Relaxed surfaces of YbBe2P2 (P-3m1)

Miller indices refer to the conventional cell with roughly a = 3.7 Å, c = 6.6 Å. A slab's termination, or an adsorbate's site, needn't be the most stable one. Unless it was free, the lattice is the bulk crystal's, which may come from another functional.

A (0001) slab (4 Be, 4 P and 2 Yb atoms), relaxed in r2SCAN+rVV10:
10
Lattice="3.7217 0 0 -1.8609 3.2231 0 0 0 26.3732" pbc="T T F"
Be 1.861 1.074 7.869
P 0 2.149 8.081
Yb 0 0 9.981
P 1.861 1.074 11.774
Be 0 2.149 12.359
Be 1.861 1.074 14.014
P 0 2.149 14.599
Yb 0 0 16.392
P 1.861 1.074 18.292
Be 0 2.149 18.504
